Relaxed surfaces of BaTiSi2O7 (P4bm)

Miller indices refer to the conventional cell with roughly a = 8.7 Å, c = 7.8 Å. A slab's termination, or an adsorbate's site, needn't be the most stable one. Unless it was free, the lattice is the bulk crystal's, which may come from another functional.

A (100) slab (8 Ba, 56 O, 16 Si and 8 Ti atoms), relaxed in r2SCAN:
88
Lattice="8.008 0 0 0 8.7676 0 0 0 33.9745" pbc="T T F"
O 2.282 8.026 7.922
O 5.662 8 7.916
Ba 3.977 0.906 8.277
Si 1.577 7.529 9.233
Si 6.382 7.527 9.226
O 7.982 7.659 9.26
O 2.006 6.073 9.821
O 5.935 6.08 9.848
O 2.166 8.577 10.446
O 5.807 8.624 10.414
O 3.921 4.383 10.545
O 7.962 4.273 10.581
Ti 2.201 4.407 10.648
O 2.177 2.435 10.73
Ti 6.27 4.409 10.677
O 5.799 2.478 10.828
O 7.998 1.029 11.306
Si 1.585 1.065 11.342
Si 6.407 1.069 11.358
Ba 4.052 7.097 11.859
O 5.854 4.944 12.448
O 2.223 4.901 12.473
O 2.165 0.841 12.835
O 5.842 0.778 12.849
Ba 4.057 2.738 13.165
Si 1.616 5.571 13.808
Si 6.438 5.579 13.816
O 0.022 5.558 13.851
O 2.263 7.014 14
O 5.783 7.014 14.051
Ti 2.225 0.123 14.684
Ti 6.238 0.107 14.704
O 7.929 0.08 14.733
O 3.933 0.237 14.703
O 2.184 4.586 15
O 5.843 4.559 14.965
O 2.167 2.007 15.443
O 5.856 1.992 15.431
Si 1.597 3.395 15.998
Si 6.427 3.388 15.988
O 0.007 3.489 15.977
Ba 4.033 6.004 16.528
O 2.243 8.122 16.551
O 5.774 8.143 16.566
Ba 4.033 1.62 17.447
O 2.243 3.738 17.424
O 5.774 3.76 17.409
Si 1.597 7.779 17.976
Si 6.427 7.772 17.986
O 0.007 7.872 17.998
O 2.167 6.39 18.532
O 5.856 6.375 18.544
O 2.184 0.202 18.975
O 5.843 0.175 19.01
O 7.929 4.464 19.242
Ti 2.225 4.506 19.29
Ti 6.238 4.491 19.271
O 3.933 4.62 19.272
O 5.783 2.631 19.924
O 2.263 2.631 19.975
O 0.022 1.175 20.124
Si 1.616 1.187 20.166
Si 6.438 1.195 20.158
Ba 4.057 7.122 20.809
O 2.165 5.225 21.14
O 5.842 5.162 21.126
O 2.223 0.518 21.502
O 5.854 0.56 21.527
Ba 4.052 2.713 22.116
Si 1.585 5.449 22.632
Si 6.407 5.453 22.617
O 7.998 5.413 22.668
O 5.799 6.862 23.147
O 2.177 6.818 23.245
Ti 2.201 0.023 23.327
Ti 6.27 0.025 23.297
O 7.962 8.656 23.393
O 3.921 8.766 23.43
O 2.166 4.193 23.528
O 5.807 4.24 23.561
O 5.935 1.696 24.127
O 2.006 1.689 24.153
Si 1.577 3.145 24.742
Si 6.382 3.143 24.748
O 7.982 3.275 24.715
Ba 3.977 5.29 25.698
O 2.282 3.642 26.053
O 5.662 3.616 26.059

A (100) slab (8 Ba, 56 O, 16 Si and 8 Ti atoms), relaxed in r2SCAN with the first 50 atoms held:
88
Lattice="8.008 0 0 0 8.7676 0 0 0 34.4989" pbc="T T F"
Ba 4.031 5.994 12.284
O 5.799 8.116 12.546
O 2.215 8.11 12.555
O 2.215 3.726 13.176
O 5.799 3.732 13.185
Ba 4.031 1.61 13.448
O 0.001 7.725 14.015
Si 1.594 7.673 13.963
Si 6.417 7.67 13.96
O 2.215 6.265 14.4
O 5.799 6.256 14.406
O 2.186 0 15.058
O 5.823 0 15.058
Ti 2.23 4.384 15.058
O 3.94 4.384 15.058
Ti 6.23 4.384 15.058
O 7.924 4.384 15.058
O 2.215 2.502 15.716
O 5.799 2.512 15.709
O 0.001 1.043 16.1
Si 1.594 1.095 16.153
Si 6.417 1.098 16.155
Ba 4.031 7.158 16.668
O 2.215 5.042 16.939
O 5.799 5.035 16.93
O 2.215 0.658 17.56
O 5.799 0.652 17.569
Ba 4.031 2.774 17.831
Si 1.594 5.479 18.346
Si 6.417 5.481 18.344
O 0.001 5.427 18.399
O 2.215 6.886 18.783
O 5.799 6.895 18.79
Ti 2.23 0 19.441
O 3.94 0 19.441
Ti 6.23 0 19.441
O 7.924 0 19.441
O 2.186 4.384 19.441
O 5.823 4.384 19.441
O 2.215 1.881 20.099
O 5.799 1.872 20.093
O 0.001 3.341 20.484
Si 1.594 3.289 20.536
Si 6.417 3.286 20.539
Ba 4.031 5.994 21.051
O 2.215 8.11 21.323
O 5.799 8.116 21.314
O 2.215 3.726 21.944
O 5.799 3.732 21.953
Ba 4.031 1.61 22.215
Ba 3.915 7.023 7.909
O 2.218 5.334 8.123
O 5.64 5.364 8.127
Si 1.529 5.587 9.512
Si 6.34 5.602 9.512
O 7.937 5.49 9.565
O 1.995 7.097 9.993
O 5.832 7.106 10.023
O 3.837 0.121 10.418
O 7.911 0.137 10.635
O 2.098 4.583 10.728
O 5.81 4.561 10.719
Ti 2.151 0.046 10.804
Ti 6.225 0.045 10.827
O 2.082 1.911 11.319
O 5.822 1.904 11.298
Si 1.567 3.388 11.726
Si 6.382 3.377 11.71
O 7.977 3.423 11.722
Si 1.567 7.772 22.773
Si 6.382 7.761 22.788
O 7.977 7.806 22.777
O 2.082 6.295 23.18
O 5.822 6.288 23.201
Ti 2.151 4.429 23.695
Ti 6.225 4.429 23.672
O 2.098 0.199 23.77
O 5.81 0.177 23.78
O 7.911 4.52 23.864
O 3.837 4.505 24.08
O 1.995 2.713 24.505
O 5.832 2.722 24.476
O 7.937 1.106 24.934
Si 1.529 1.203 24.986
Si 6.34 1.218 24.987
O 2.218 0.95 26.376
O 5.64 0.981 26.372
Ba 3.915 2.639 26.59

A (001) slab (8 Ba, 56 O, 16 Si and 8 Ti atoms), relaxed in r2SCAN with the first 38 atoms held:
88
Lattice="8.7676 0 0 0 8.7676 0 0 0 31.8159" pbc="T T F"
Si 3.289 1.095 13.47
Si 7.673 3.289 13.47
Si 1.095 5.479 13.47
Si 5.479 7.673 13.47
Ti 0 0 14.106
O 4.384 0 14.063
O 1.881 0.658 14.092
O 8.11 1.881 14.092
O 3.726 2.502 14.092
O 6.265 3.726 14.092
O 0 4.384 14.063
Ti 4.384 4.384 14.106
O 2.502 5.042 14.092
O 5.042 6.265 14.092
O 0.658 6.886 14.092
O 6.886 8.11 14.092
O 0 0 15.817
O 4.384 4.384 15.817
Ba 5.994 1.61 15.908
Ba 1.61 2.774 15.908
Ba 7.158 5.994 15.908
Ba 2.774 7.158 15.908
O 4.384 0 17.699
O 1.872 0.652 17.676
O 8.116 1.872 17.676
O 3.732 2.512 17.676
O 6.256 3.732 17.676
O 0 4.384 17.699
O 2.512 5.035 17.676
O 5.035 6.256 17.676
O 0.652 6.895 17.676
O 6.895 8.116 17.676
Ti 0 0 18.106
Ti 4.384 4.384 18.106
Si 3.286 1.098 18.293
Si 7.67 3.286 18.293
Si 1.098 5.481 18.293
Si 5.481 7.67 18.293
Ba 5.847 1.504 8.296
Ba 7.304 5.888 8.296
O 6.335 3.729 9.524
O 6.816 8.113 9.524
O 3.851 2.463 9.635
O 0.533 6.846 9.635
O 1.759 0.686 9.735
O 7.989 1.75 9.674
O 0.087 4.314 9.692
O 2.625 5.07 9.735
O 5.162 6.134 9.674
O 4.296 8.698 9.692
Ti 4.322 4.365 10.205
Ti 0.061 8.749 10.205
Si 3.216 1.089 10.265
Si 7.735 3.236 10.259
Si 1.168 5.472 10.265
Si 5.417 7.62 10.259
O 7.689 3.321 11.843
O 4.391 4.338 11.849
O 5.463 7.705 11.843
O 8.76 8.722 11.849
O 3.332 1.072 11.855
O 1.052 5.456 11.855
O 0.021 0.012 19.766
O 4.363 4.396 19.766
O 3.401 1.043 19.867
O 7.659 3.319 19.885
O 0.983 5.426 19.867
O 5.492 7.703 19.885
Si 3.386 1.103 21.468
Si 7.587 3.271 21.507
Si 0.998 5.487 21.468
Si 5.564 7.654 21.507
O 4.488 0.033 22.042
O 3.624 2.573 22.036
O 8.663 4.417 22.042
O 0.76 6.956 22.036
O 1.976 0.615 22.058
O 8.22 1.899 22.06
O 6.148 3.656 22.071
O 2.408 4.999 22.058
O 4.931 6.283 22.06
O 7.003 8.039 22.071
Ti 4.41 4.373 22.236
Ti 8.741 8.756 22.236
Ba 1.523 2.759 23.531
Ba 2.86 7.143 23.531
O 0.358 0.122 23.915
O 4.025 4.506 23.915

A (111) slab (12 Ba, 84 O, 24 Si and 12 Ti atoms), relaxed in r2SCAN with the first 60 atoms held:
132
Lattice="11.8743 0 0 5.4005 10.5751 0 0 0 30.5067" pbc="T T F"
Ba 13.581 4.679 12.168
O 4.494 4.856 12.391
O 15.006 7.081 12.391
O 1.18 1.734 12.49
O 10.719 5.55 12.49
Si 4.59 6.445 12.553
O 10.48 1.052 12.802
O 3.816 2.336 12.763
O 8.94 3.567 12.802
O 12.454 7.624 12.763
O 6.369 2.885 13.126
Si 8.357 8.751 13.055
O 14.103 9.648 13.126
O 9.818 8.102 13.218
O 8.444 10.346 13.218
Ba 11.204 10.493 13.469
Si 9.444 0.331 13.777
Si 7.827 2.973 13.777
O 7.243 8.068 13.968
O 8.236 1.407 14.14
O 4.999 6.695 14.14
Ti 2.272 1.391 14.164
Ti 10.91 6.679 14.164
O 2.081 3.367 14.583
O 12.582 5.61 14.583
Si 6.207 7.434 15.002
O 1.13 0.692 15.201
O 7.731 3.718 15.189
O 9.767 5.979 15.201
O 15.465 10.482 15.189
O 3.945 1.403 15.312
Ba 4.944 3.991 15.27
Ba 14.44 7.875 15.27
O 11.681 8.163 15.312
Si 13.21 4.452 15.502
O 6.828 6.285 15.925
O 5.466 8.51 15.925
O 14.421 5.194 16.366
O 11.184 10.481 16.366
O 12.177 3.82 16.538
Ti 8.207 5.024 16.618
Ti 16.844 10.312 16.618
Si 4.573 0.985 16.73
Si 11.594 8.912 16.73
Ba 8.181 1.373 17.07
O 10.968 1.55 17.293
O 9.606 3.775 17.293
O 5.318 2.244 17.392
O 13.054 9.004 17.392
Si 11.064 3.139 17.455
O 3.539 0.261 17.704
O 7.053 4.318 17.665
O 10.48 8.321 17.704
O 15.691 9.605 17.665
Si 2.957 5.445 17.957
O 8.703 6.342 18.028
O 6.369 10.154 18.028
O 4.417 4.796 18.121
O 14.918 7.04 18.121
Ba 5.803 7.187 18.371
O 2.035 2.554 8.212
O 11.837 5.938 8.212
Ba 11.357 3.318 8.349
O 2.749 5.317 8.303
O 9.791 0.775 8.427
O 8.38 3.08 8.427
Si 8.404 1.51 8.607
O 7.094 0.708 8.861
Si 2.636 3.789 9.013
Si 13.211 5.912 9.013
O 10.208 9.884 9.425
Ti 7.731 4.713 9.588
O 7.406 6.579 9.584
O 5.991 8.891 9.583
Ti 16.351 10.029 9.588
O 13.1 4.385 9.799
Si 6.057 0.073 10.048
O 3.708 3.385 10.136
O 13.339 7.05 10.136
Ba 2.804 0.719 10.413
O 11.723 0.899 10.428
O 9.37 4.744 10.428
Ba 10.553 7.458 10.413
Si 6.713 7.744 10.516
O 6.611 4.011 10.561
O 15.217 9.351 10.56
O 5.543 1.321 10.94
O 12.335 9.624 10.94
O 11.116 3.17 11.411
O 7.901 8.471 11.413
O 5.658 7.099 11.532
Ti 4.985 3.071 11.762
Ti 13.64 8.33 11.763
Si 11.603 1.673 11.879
Si 10.004 4.285 11.879
Si 9.398 7.618 18.672
Si 7.809 10.242 18.686
O 13.676 4.818 18.835
O 11.49 3.443 19.032
O 8.236 8.699 18.983
Ti 5.592 3.411 19.12
Ti 14.347 8.73 19.122
O 8.596 0.037 19.532
O 7.247 2.317 19.453
Si 12.662 4.21 19.933
O 2.336 0.407 20.106
O 4.486 2.602 20.133
O 9.913 7.076 20.096
O 13.189 7.988 20.18
O 6.178 4.901 20.263
O 15.888 8.479 20.274
Si 8.088 1.302 20.438
Ba 9.051 4.514 20.36
O 10.829 9.406 20.589
O 13.418 3.088 20.791
O 11.924 5.379 20.763
O 6.432 7.541 20.78
Ba 11.504 0.753 21.044
Ti 11.582 7.299 20.98
O 9.309 2.06 21.106
Si 5.592 0.152 21.383
Ti 2.806 1.738 21.365
Si 6.294 5.975 21.483
Si 4.965 8.031 21.532
O 7.016 0.803 21.594
O 4.821 6.462 22.101
O 4.368 0.723 22.168
Ba 8.486 8.518 22.233
O 7.643 5.822 22.284
O 5.308 9.228 22.477
O 1.823 1.178 22.583
O 11.086 7.557 22.555

A (201) slab (12 Ba, 84 O, 24 Si and 12 Ti atoms), relaxed in r2SCAN with the first 64 atoms held:
132
Lattice="8.7676 0 0 0 18.2587 0 0 0 30.0129" pbc="T T F"
O 0 6.837 12.213
Ti 4.384 6.875 12.234
Ti 0 16.004 12.234
O 4.384 15.966 12.213
O 8.116 1.776 12.306
O 5.035 10.905 12.306
O 6.265 6.546 12.804
O 6.886 15.676 12.804
Si 7.673 5.791 12.889
Si 5.479 14.921 12.889
O 4.384 8.376 13.056
O 0 17.505 13.056
Si 3.286 1.945 13.282
Si 1.098 11.075 13.282
O 1.872 1.19 13.377
O 2.512 10.319 13.377
O 3.726 5.959 13.877
O 0.658 15.088 13.877
O 4.384 0.897 13.96
O 0 10.027 13.96
O 3.341 3.316 14.095
O 1.043 12.445 14.095
Ti 0 1.254 14.155
Ti 4.384 10.384 14.155
O 8.11 5.661 14.422
O 5.042 14.79 14.422
O 6.895 0.564 14.52
Ba 1.61 7.682 14.512
O 6.256 9.693 14.52
Ba 2.774 16.812 14.512
Si 3.289 4.738 14.814
Si 1.095 13.867 14.814
O 0 2.74 14.968
O 4.384 11.87 14.968
Si 5.481 0.891 15.208
Si 7.67 10.021 15.208
O 1.881 5.073 15.495
Ba 5.994 7.124 15.532
O 2.502 14.202 15.495
Ba 7.158 16.253 15.532
O 3.732 9.107 15.591
O 0.652 18.237 15.591
O 5.427 2.314 15.924
O 7.725 11.444 15.924
O 4.384 4.732 16.059
Ti 0 4.77 16.08
O 0 13.861 16.059
Ti 4.384 13.899 16.08
O 8.116 8.8 16.151
O 5.035 17.93 16.151
O 6.886 4.441 16.65
O 6.265 13.571 16.65
Si 5.479 3.686 16.735
Si 7.673 12.816 16.735
O 0 6.271 16.901
O 4.384 15.4 16.901
Si 3.286 8.97 17.127
Si 1.098 18.099 17.127
O 1.872 8.214 17.222
O 2.512 17.344 17.222
O 0.658 3.854 17.723
O 3.726 12.983 17.723
O 4.384 7.922 17.805
O 0 17.051 17.805
O 1.007 4.026 7.835
O 3.377 13.155 7.835
Si 1.26 4.137 9.335
Si 3.124 13.267 9.335
O 2.803 3.5 9.774
O 1.58 12.63 9.774
O 1.073 5.594 10.107
O 3.311 14.723 10.107
O 0.249 3.106 10.271
O 0.63 8.386 10.308
O 4.135 12.235 10.271
O 3.753 17.515 10.308
Ba 1.713 0.853 10.577
O 6.277 2.727 10.603
Ti 4.447 3.534 10.592
Ba 2.671 9.982 10.577
O 6.875 11.857 10.603
Ti 8.705 12.663 10.592
Si 1.092 6.977 10.916
Si 3.292 16.107 10.916
O 4.615 5.128 11.142
O 8.536 14.257 11.142
Si 7.754 3.021 11.307
Si 5.398 12.15 11.307
O 2.637 7.21 11.47
O 1.747 16.339 11.47
Ba 5.916 0.156 11.788
O 3.841 2.125 11.778
Ba 7.236 9.286 11.788
O 0.543 11.254 11.778
O 7.64 4.417 12.085
O 5.511 13.546 12.085
O 0.98 1.248 17.79
Ti 8.679 8.148 17.846
O 3.404 10.377 17.79
Ti 4.472 17.277 17.846
O 4.866 3.564 18.204
O 8.286 12.693 18.204
O 6.93 7.709 18.374
O 6.222 16.838 18.374
Ba 2.966 5.339 18.537
Ba 1.418 14.468 18.537
Si 1.028 2.595 18.655
Si 3.356 11.725 18.655
O 4.057 0.194 19.034
O 0.327 9.323 19.034
Si 5.451 7.72 19.114
Si 7.7 16.85 19.114
O 2.531 2.805 19.162
O 1.853 11.935 19.162
O 6.252 1.716 19.35
O 6.899 10.845 19.35
Ti 4.409 2.146 19.476
Ti 8.742 11.276 19.476
O 8.711 2.443 19.839
O 5.097 6.308 19.752
O 4.441 11.572 19.839
O 8.054 15.438 19.752
O 5.225 8.978 20.106
O 7.926 18.108 20.106
Si 7.496 1.416 20.371
Si 5.655 10.546 20.371
O 4.445 2.947 20.96
O 8.707 12.076 20.96
Ba 6.518 4.251 21.072
Ba 6.634 13.381 21.072
O 7.189 1.954 21.813
O 5.963 11.083 21.813
